Relaxed surfaces of Zr5BSb3 (P63/mcm)

Miller indices refer to the conventional cell with roughly a = 8.4 Å, c = 5.8 Å. A slab's termination, or an adsorbate's site, needn't be the most stable one. Unless it was free, the lattice is the bulk crystal's, which may come from another functional.

A (10-10) slab (4 B, 12 Sb and 20 Zr atoms), relaxed in r2SCAN:
36
Lattice="5.7886 0 0 0 8.4924 0 0 0 28.2229" pbc="T T F"
Sb 1.447 2.51 7.393
Sb 4.341 5.983 7.393
Zr 0 0 8.045
Zr 2.894 0 8.045
Zr 4.341 3.293 8.742
Zr 1.447 5.199 8.742
Sb 4.341 0.874 10.433
Zr 1.447 2.252 10.425
B 0 4.246 10.426
B 2.894 4.246 10.426
Zr 4.341 6.24 10.425
Sb 1.447 7.619 10.433
Zr 4.341 3.254 12.162
Zr 1.447 5.238 12.162
Zr 0 0 12.886
Zr 2.894 0 12.886
Sb 1.447 2.551 13.36
Sb 4.341 5.941 13.36
Sb 4.341 1.695 14.863
Sb 1.447 6.798 14.863
Zr 0 4.246 15.337
Zr 2.894 4.246 15.337
Zr 1.447 0.992 16.061
Zr 4.341 7.5 16.061
B 0 0 17.797
B 2.894 0 17.797
Zr 4.341 1.994 17.798
Sb 1.447 3.373 17.79
Sb 4.341 5.12 17.79
Zr 1.447 6.499 17.798
Zr 1.447 0.953 19.481
Zr 4.341 7.539 19.481
Zr 0 4.246 20.178
Zr 2.894 4.246 20.178
Sb 4.341 1.736 20.83
Sb 1.447 6.756 20.83

A (11-20) slab (6 B, 18 Sb and 30 Zr atoms), relaxed in r2SCAN:
54
Lattice="5.7886 0 0 0 14.7093 0 0 0 27.456" pbc="T T F"
Sb 4.341 2.902 7.707
Sb 4.341 11.807 7.707
Zr 4.341 0 7.817
Sb 4.341 7.355 8.54
Zr 1.447 1.7 8.585
Zr 1.447 13.009 8.585
B 0.048 0 9.544
B 2.846 0 9.544
Zr 2.914 4.874 9.455
Zr 5.769 4.874 9.455
Zr 2.914 9.835 9.455
Zr 5.769 9.835 9.455
Sb 1.447 7.355 10.238
Zr 4.341 1.731 10.52
Zr 4.341 12.978 10.52
Sb 1.447 2.95 11.167
Sb 1.447 11.76 11.167
Zr 1.447 0 11.533
Zr 4.341 7.355 11.732
Sb 4.341 4.441 12.026
Sb 4.341 10.268 12.026
Zr 1.447 5.657 12.722
Zr 1.447 9.052 12.722
Sb 4.341 0 12.852
Zr 0 2.463 13.728
Zr 2.894 2.463 13.728
B 0 7.355 13.728
B 2.894 7.355 13.728
Zr 0 12.247 13.728
Zr 2.894 12.247 13.728
Sb 1.447 0 14.604
Zr 4.341 5.657 14.734
Zr 4.341 9.052 14.734
Sb 1.447 4.441 15.43
Sb 1.447 10.268 15.43
Zr 1.447 7.355 15.724
Zr 4.341 0 15.923
Sb 4.341 2.95 16.289
Sb 4.341 11.76 16.289
Zr 1.447 1.731 16.936
Zr 1.447 12.978 16.936
Sb 4.341 7.355 17.218
B 2.942 0 17.912
B 5.741 0 17.912
Zr 0.02 4.874 18.001
Zr 2.874 4.874 18.001
Zr 0.02 9.835 18.001
Zr 2.874 9.835 18.001
Zr 4.341 1.7 18.871
Sb 1.447 7.355 18.916
Zr 4.341 13.009 18.871
Zr 1.447 0 19.639
Sb 1.447 2.902 19.749
Sb 1.447 11.807 19.749

A (21-30) slab (8 B, 24 Sb and 40 Zr atoms), relaxed in r2SCAN:
72
Lattice="5.7886 0 0 0 22.4688 0 0 0 27.7754" pbc="T T F"
Sb 4.341 18.684 7.44
Zr 4.341 15.818 8.067
Sb 4.341 12.927 8.469
Zr 1.447 17.613 8.545
Zr 0.006 20.848 8.914
Zr 2.889 20.848 8.914
Sb 1.447 0.955 9.12
Zr 1.447 14.279 9.114
B 0.042 16.111 9.769
B 2.852 16.111 9.769
Sb 4.341 8.647 10.162
Sb 4.341 4.154 10.262
Zr 4.341 17.993 10.426
Zr 2.915 11.271 10.536
Zr 5.768 11.271 10.536
Zr 4.341 1.242 10.665
Sb 1.447 19.266 10.902
Zr 4.341 14.576 11.025
Zr 1.447 3.046 11.256
Sb 4.341 20.908 11.47
Zr 2.918 6.388 11.568
Zr 5.765 6.388 11.568
Zr 1.447 16.438 11.735
Sb 1.447 8.968 11.772
Sb 1.447 13.475 11.864
Zr 1.447 22.201 11.912
B 0.011 1.598 12.561
B 2.883 1.598 12.561
Sb 4.341 12.163 12.978
Sb 4.341 16.699 13.019
Zr 4.341 3.465 13.215
Zr 4.341 9.24 13.253
Zr 2.896 19.275 13.489
Zr 5.787 19.275 13.489
Sb 1.447 4.802 13.61
Zr 4.341 0.131 13.898
Zr 1.447 11.104 13.877
Sb 4.341 6.432 14.166
Zr 0.002 14.428 14.287
Zr 2.893 14.428 14.287
Zr 1.447 1.994 14.523
Zr 1.447 7.769 14.56
Sb 1.447 17.004 14.756
Sb 1.447 21.54 14.797
B 2.905 9.636 15.215
B 5.778 9.636 15.215
Zr 4.341 11.502 15.864
Sb 4.341 20.229 15.911
Sb 4.341 2.267 16.003
Zr 4.341 17.265 16.04
Zr 0.024 4.846 16.208
Zr 2.87 4.846 16.208
Sb 1.447 12.795 16.305
Zr 4.341 8.188 16.52
Zr 1.447 19.127 16.75
Sb 4.341 14.437 16.874
Zr 1.447 9.993 17.11
Zr 0.021 22.432 17.239
Zr 2.874 22.432 17.239
Zr 1.447 15.71 17.349
Sb 1.447 7.081 17.513
Sb 1.447 2.587 17.614
B 2.936 17.592 18.006
B 5.747 17.592 18.006
Sb 4.341 10.28 18.655
Zr 4.341 19.424 18.661
Zr 2.9 12.855 18.862
Zr 5.783 12.855 18.862
Zr 4.341 16.09 19.23
Sb 1.447 20.776 19.306
Zr 1.447 17.885 19.708
Sb 1.447 15.02 20.336

A (0001) slab (8 B, 24 Sb and 40 Zr atoms), relaxed in r2SCAN:
72
Lattice="8.4924 0 0 0 14.7093 0 0 0 26.5773" pbc="T T F"
Zr 4.24 2.413 7.55
Zr 0.004 9.835 7.529
Sb 0.809 7.329 8.526
B 4.224 7.358 8.543
Sb 5.944 10.416 8.516
Sb 1.717 11.856 8.51
Sb 1.636 2.903 8.553
Sb 6.018 4.335 8.558
Sb 5.117 14.648 8.562
Zr 3.189 9.186 9.146
Zr 3.231 5.509 9.156
Zr 6.329 7.377 9.16
Zr 2.018 0.018 9.26
Zr 7.473 1.711 9.266
Zr 7.513 12.973 9.266
Zr 8.469 4.896 10.201
Zr 4.273 12.265 10.215
B 4.242 7.358 10.333
Zr 8.489 9.844 10.338
Zr 4.245 2.416 10.359
B 0.008 14.708 10.476
Sb 6.798 2.976 11.824
Sb 2.511 4.397 11.787
Sb 7.681 7.334 11.786
Sb 2.562 10.344 11.783
Sb 6.751 11.759 11.825
Sb 3.421 14.673 11.823
Zr 6.483 0.01 11.931
Zr 1.011 1.736 11.931
Zr 5.235 5.631 11.875
Zr 2.267 7.366 11.876
Zr 5.248 9.065 11.879
Zr 0.989 12.966 11.94
B 8.49 -0.001 13.281
Zr 4.238 2.449 13.294
Zr 0.008 4.906 13.283
B 4.248 7.356 13.296
Zr 0.008 9.807 13.267
Zr 4.238 12.256 13.311
Zr 3.235 5.619 14.646
Zr 6.255 7.344 14.646
Zr 3.257 9.098 14.638
Zr 7.504 1.724 14.702
Zr 7.491 12.999 14.698
Zr 1.98 14.698 14.701
Sb 5.057 0.02 14.791
Sb 1.735 2.957 14.79
Sb 5.94 4.378 14.753
Sb 0.825 7.39 14.754
Sb 5.988 10.305 14.752
Sb 1.684 11.72 14.794
B 4.238 7.356 16.101
Zr 0.001 4.938 16.218
Zr 4.25 12.22 16.239
B 0.005 14.705 16.244
Zr 4.269 2.458 16.377
Zr 8.465 9.799 16.363
Zr 5.266 5.643 17.311
Zr 2.228 7.336 17.317
Zr 5.226 9.091 17.311
Zr 1.016 1.846 17.421
Zr 1.057 12.878 17.431
Zr 6.41 14.687 17.417
Sb 6.72 3.019 18.02
Sb 2.61 4.452 18.025
Sb 7.621 7.416 18.015
B 0.022 14.706 18.034
Sb 3.437 0.026 18.051
Sb 2.53 10.208 18.067
Sb 6.795 11.648 18.061
Zr 0.006 4.942 19.027
Zr 4.242 12.229 19.048

A (10-10) slab (2 B, 6 Sb and 10 Zr atoms), relaxed in RPBE:
18
Lattice="5.8338 0 0 0 8.5598 0 0 0 20.9204" pbc="T T F"
Sb 1.458 2.529 7.395
Sb 4.375 6.031 7.395
Zr 0 0 8.059
Zr 2.917 0 8.059
Zr 4.375 3.327 8.752
Zr 1.458 5.233 8.752
Sb 4.375 0.901 10.46
Zr 1.458 2.286 10.46
B 0 4.28 10.46
B 2.917 4.28 10.46
Zr 4.375 6.274 10.46
Sb 1.458 7.659 10.46
Zr 4.375 3.327 12.168
Zr 1.458 5.233 12.168
Zr 0 0 12.861
Zr 2.917 0 12.861
Sb 1.458 2.529 13.525
Sb 4.375 6.031 13.525

A (10-10) slab with CO added as an adsorbate (2 B, 1 C, 1 O, 6 Sb and 10 Zr atoms), relaxed in RPBE with the first 12 atoms held:
20
Lattice="5.8338 0 0 0 8.5598 0 0 0 20.9204" pbc="T T F"
Sb 1.458 2.529 6.145
Sb 4.375 6.031 6.145
Zr 0 0 6.809
Zr 2.917 0 6.809
Zr 4.375 3.327 7.502
Zr 1.458 5.233 7.502
Sb 4.375 0.901 9.21
Zr 1.458 2.286 9.21
B 0 4.28 9.21
B 2.917 4.28 9.21
Zr 4.375 6.274 9.21
Sb 1.458 7.659 9.21
Zr 4.373 3.31 10.917
Zr 1.456 5.304 11.038
Zr 0.053 8.46 11.69
Zr 2.866 8.454 11.691
Sb 1.465 2.534 12.229
Sb 4.378 5.914 12.281
C 1.457 6.747 12.634
O 1.457 7.792 13.411

A (10-10) slab with CO added as an adsorbate (2 B, 1 C, 1 O, 6 Sb and 10 Zr atoms), relaxed in RPBE with the first 12 atoms held:
20
Lattice="5.8338 0 0 0 8.5598 0 0 0 20.9204" pbc="T T F"
Sb 1.458 2.529 6.145
Sb 4.375 6.031 6.145
Zr 0 0 6.809
Zr 2.917 0 6.809
Zr 4.375 3.327 7.502
Zr 1.458 5.233 7.502
Sb 4.375 0.901 9.21
Zr 1.458 2.286 9.21
B 0 4.28 9.21
B 2.917 4.28 9.21
Zr 4.375 6.274 9.21
Sb 1.458 7.659 9.21
Zr 4.378 3.333 10.9
Zr 1.46 5.249 10.918
Zr 2.961 8.556 11.696
Zr 0.002 0.047 11.754
Sb 1.539 2.594 12.235
Sb 4.386 5.966 12.235
C 4.206 0.449 13.368
O 5.229 0.551 14.019
